Relaxed structures from a DFT study of the reaction Si2H5* → SiH(SiH3)* + H* (decomposition of an adsorbed fragment; the group's H moves to a surface Si atom that is three or more bonds from its site, and its Si atom bonds to a surface Si atom that is bonded to its site) at the two atoms of one dimer (Si-Si2H5 and Si-H) on otherwise clean Si0.5Ge0.5(001)-2×1, strained to the lattice of Si (−2.0%)

They can include metastable forms and reference structures, such as a clean host or a free molecule. Learned potentials proposed many of the starting structures, and made any amorphous part.

A slab (Ge55H38Si59), relaxed in r2SCAN+rVV10 with the first 64 atoms held:
152
Lattice="15.3748 0 0 0 15.3748 0 0 0 25" pbc="T T F"
H 1.922 0.803 6.033
H 5.766 0.766 6
H 9.609 0.803 6.033
H 13.453 0.766 6
H 1.922 3.04 6.033
H 9.609 3.04 6.033
H 5.766 3.078 6
H 13.453 3.078 6
H 1.922 4.647 6.033
H 5.766 4.647 6.033
H 9.609 4.61 6
H 13.453 4.61 6
H 1.922 6.884 6.033
H 5.766 6.884 6.033
H 9.609 6.921 6
H 13.453 6.921 6
H 1.922 8.453 6
H 5.766 8.453 6
H 9.609 8.453 6
H 13.453 8.491 6.033
H 13.453 10.728 6.033
H 1.922 10.765 6
H 5.766 10.765 6
H 9.609 10.765 6
H 1.922 12.335 6.033
H 5.766 12.335 6.033
H 9.609 12.297 6
H 13.453 12.335 6.033
H 1.922 14.571 6.033
H 5.766 14.571 6.033
H 9.609 14.609 6
H 13.453 14.571 6.033
Si 1.922 1.922 7.018
Ge 5.766 1.922 7.018
Si 9.609 1.922 7.018
Ge 13.453 1.922 7.018
Si 1.922 5.766 7.018
Si 5.766 5.766 7.018
Ge 9.609 5.766 7.018
Ge 13.453 5.766 7.018
Ge 1.922 9.609 7.018
Ge 5.766 9.609 7.018
Ge 9.609 9.609 7.018
Si 13.453 9.609 7.018
Si 1.922 13.453 7.018
Si 5.766 13.453 7.018
Ge 9.609 13.453 7.018
Si 13.453 13.453 7.018
Si 0 1.922 8.424
Ge 3.844 1.922 8.424
Si 7.687 1.922 8.424
Ge 11.531 1.922 8.424
Ge 0 5.766 8.424
Si 3.844 5.766 8.424
Ge 7.687 5.766 8.424
Ge 11.531 5.766 8.424
Ge 0 9.609 8.424
Si 3.844 9.609 8.424
Si 7.687 9.609 8.424
Si 11.531 9.609 8.424
Ge 0 13.453 8.424
Ge 3.844 13.453 8.424
Si 7.687 13.453 8.424
Si 11.531 13.453 8.424
Si 7.673 -0.001 9.807
Si 15.313 0.024 9.811
Ge 7.661 3.819 9.835
Ge 15.319 3.817 9.843
Si 3.89 3.871 9.791
Si 11.581 3.852 9.841
Ge 3.821 7.684 9.808
Ge 7.667 7.708 9.844
Ge 11.562 7.699 9.831
Si 15.355 7.687 9.818
Si 0 11.534 9.817
Ge 3.883 11.509 9.83
Si 7.705 11.533 9.77
Si 11.584 11.545 9.761
Ge 11.522 15.341 9.882
Ge 3.835 15.368 9.878
Si 9.653 11.57 11.045
Si 1.844 0.02 11.144
Ge 1.967 3.812 11.14
Si 1.873 7.718 11.143
Si 9.621 7.705 11.149
Si 1.917 11.51 11.12
Ge 9.634 3.83 11.191
Si 9.537 15.32 11.222
Ge 5.744 3.847 11.328
Si 13.427 3.84 11.312
Ge 5.724 7.707 11.313
Ge 13.492 7.726 11.31
Ge 5.835 11.541 11.286
Ge 13.479 11.547 11.272
Ge 5.791 15.336 11.332
Si 13.46 15.363 11.296
Si 9.736 9.659 12.33
Si 1.912 1.892 12.512
Si 9.595 1.891 12.538
Ge 1.905 5.784 12.532
Si 1.93 9.628 12.473
Ge 1.898 13.444 12.5
Si 9.542 13.375 12.541
Ge 9.607 5.804 12.591
Si 13.458 1.914 12.66
Si 13.494 9.642 12.738
Si 13.469 13.473 12.722
Ge 5.689 1.904 12.801
Ge 5.73 5.793 12.815
Ge 13.487 5.766 12.777
Ge 5.772 9.626 12.777
Ge 5.815 13.418 12.866
Si 7.948 9.676 13.746
Ge 0.039 1.875 14.034
Ge 11.498 1.943 14.025
Si 0.113 9.56 13.986
Si 3.71 9.706 14.037
Ge 11.46 9.721 13.983
Ge 11.458 13.224 14.022
Ge 7.745 1.762 14.115
Si 3.664 1.986 14.076
Si 0.088 5.933 14.128
Si 3.739 13.268 14.085
Si 0.031 13.575 14.072
Ge 3.739 5.64 14.214
Ge 11.467 5.84 14.15
Ge 7.714 5.981 14.235
Si 7.842 13.361 14.193
Si 0.944 3.906 14.838
Si 2.805 7.712 14.816
Si 0.948 11.577 14.78
Ge 2.835 15.296 14.884
Ge 10.544 15.272 14.872
Ge 8.485 3.85 15.084
Si 10.906 3.849 15.311
Si 10.841 7.835 15.289
Si 8.456 8.021 15.317
Si 8.501 11.343 15.282
Si 0.578 7.791 15.519
Si 8.268 15.264 15.567
Ge 0.454 0.004 15.688
Ge 3.202 3.739 15.744
Ge 3.22 11.482 15.667
Ge 10.984 11.452 15.718
H 6.092 9.639 16.643
H 11.328 3.764 16.737
H 11.404 7.902 16.67
Si 7.58 9.715 16.793
Si 8.17 9.641 19.058
H 9.649 9.588 19.168
H 7.598 8.431 19.705
H 7.676 10.848 19.768

A slab (Ge55H38Si59), relaxed in r2SCAN+rVV10 with the first 64 atoms held:
152
Lattice="15.3748 0 0 0 15.3748 0 0 0 25" pbc="T T F"
H 1.922 0.803 6.033
H 5.766 0.766 6
H 9.609 0.803 6.033
H 13.453 0.766 6
H 1.922 3.04 6.033
H 9.609 3.04 6.033
H 5.766 3.078 6
H 13.453 3.078 6
H 1.922 4.647 6.033
H 5.766 4.647 6.033
H 9.609 4.61 6
H 13.453 4.61 6
H 1.922 6.884 6.033
H 5.766 6.884 6.033
H 9.609 6.921 6
H 13.453 6.921 6
H 1.922 8.453 6
H 5.766 8.453 6
H 9.609 8.453 6
H 13.453 8.491 6.033
H 13.453 10.728 6.033
H 1.922 10.765 6
H 5.766 10.765 6
H 9.609 10.765 6
H 1.922 12.335 6.033
H 5.766 12.335 6.033
H 9.609 12.297 6
H 13.453 12.335 6.033
H 1.922 14.571 6.033
H 5.766 14.571 6.033
H 9.609 14.609 6
H 13.453 14.571 6.033
Si 1.922 1.922 7.018
Ge 5.766 1.922 7.018
Si 9.609 1.922 7.018
Ge 13.453 1.922 7.018
Si 1.922 5.766 7.018
Si 5.766 5.766 7.018
Ge 9.609 5.766 7.018
Ge 13.453 5.766 7.018
Ge 1.922 9.609 7.018
Ge 5.766 9.609 7.018
Ge 9.609 9.609 7.018
Si 13.453 9.609 7.018
Si 1.922 13.453 7.018
Si 5.766 13.453 7.018
Ge 9.609 13.453 7.018
Si 13.453 13.453 7.018
Si 0 1.922 8.424
Ge 3.844 1.922 8.424
Si 7.687 1.922 8.424
Ge 11.531 1.922 8.424
Ge 0 5.766 8.424
Si 3.844 5.766 8.424
Ge 7.687 5.766 8.424
Ge 11.531 5.766 8.424
Ge 0 9.609 8.424
Si 3.844 9.609 8.424
Si 7.687 9.609 8.424
Si 11.531 9.609 8.424
Ge 0 13.453 8.424
Ge 3.844 13.453 8.424
Si 7.687 13.453 8.424
Si 11.531 13.453 8.424
Si 7.673 -0.001 9.807
Si 15.313 0.024 9.812
Ge 7.662 3.819 9.835
Ge 15.319 3.817 9.844
Si 3.889 3.871 9.791
Si 11.582 3.852 9.841
Ge 3.821 7.684 9.808
Ge 7.668 7.708 9.844
Ge 11.564 7.699 9.83
Si 15.355 7.687 9.818
Si -0.001 11.534 9.817
Ge 3.882 11.509 9.83
Si 7.704 11.533 9.769
Si 11.584 11.545 9.762
Ge 11.521 15.341 9.884
Ge 3.834 15.368 9.878
Si 9.652 11.571 11.044
Si 1.844 0.02 11.145
Ge 1.968 3.811 11.14
Si 1.873 7.717 11.144
Si 9.623 7.707 11.147
Si 1.916 11.509 11.119
Ge 9.635 3.832 11.192
Si 9.536 15.322 11.223
Ge 5.745 3.848 11.326
Si 13.428 3.839 11.314
Ge 5.725 7.706 11.313
Ge 13.492 7.726 11.311
Ge 5.834 11.54 11.283
Ge 13.479 11.547 11.273
Ge 5.79 15.335 11.331
Si 13.46 15.363 11.298
Si 9.736 9.66 12.329
Si 1.915 1.891 12.514
Si 9.596 1.894 12.542
Ge 1.905 5.783 12.532
Si 1.93 9.628 12.473
Ge 1.897 13.443 12.5
Si 9.541 13.376 12.541
Ge 9.607 5.808 12.588
Si 13.459 1.913 12.664
Si 13.494 9.642 12.74
Si 13.469 13.474 12.725
Ge 5.689 1.904 12.796
Ge 5.732 5.792 12.814
Ge 13.486 5.765 12.78
Ge 5.77 9.625 12.776
Ge 5.813 13.415 12.861
Si 7.947 9.671 13.743
Ge 0.043 1.874 14.036
Ge 11.499 1.941 14.033
Si 0.113 9.56 13.987
Si 3.71 9.705 14.037
Ge 11.459 9.724 13.983
Ge 11.454 13.225 14.025
Ge 7.738 1.759 14.115
Si 3.669 1.985 14.076
Si 0.088 5.932 14.129
Si 3.74 13.263 14.082
Si 0.032 13.575 14.074
Ge 3.74 5.639 14.213
Ge 11.465 5.841 14.15
Ge 7.717 5.972 14.231
Si 7.837 13.355 14.189
Si 0.947 3.906 14.839
Si 2.805 7.71 14.816
Si 0.95 11.576 14.782
Ge 2.846 15.294 14.884
Ge 10.532 15.273 14.872
Ge 8.48 3.842 15.093
Si 10.903 3.85 15.313
Si 10.839 7.837 15.288
Si 8.453 8.016 15.313
Si 8.495 11.339 15.28
Si 0.58 7.79 15.519
Si 8.253 15.259 15.562
Ge 0.467 0.003 15.688
Ge 3.206 3.739 15.744
Ge 10.977 11.448 15.725
Ge 3.222 11.48 15.667
H 6.084 9.638 16.637
H 11.33 3.77 16.737
H 11.401 7.905 16.668
Si 7.572 9.71 16.788
Si 8.166 9.649 19.052
H 9.64 9.504 19.159
H 7.517 8.498 19.733
H 7.757 10.905 19.732
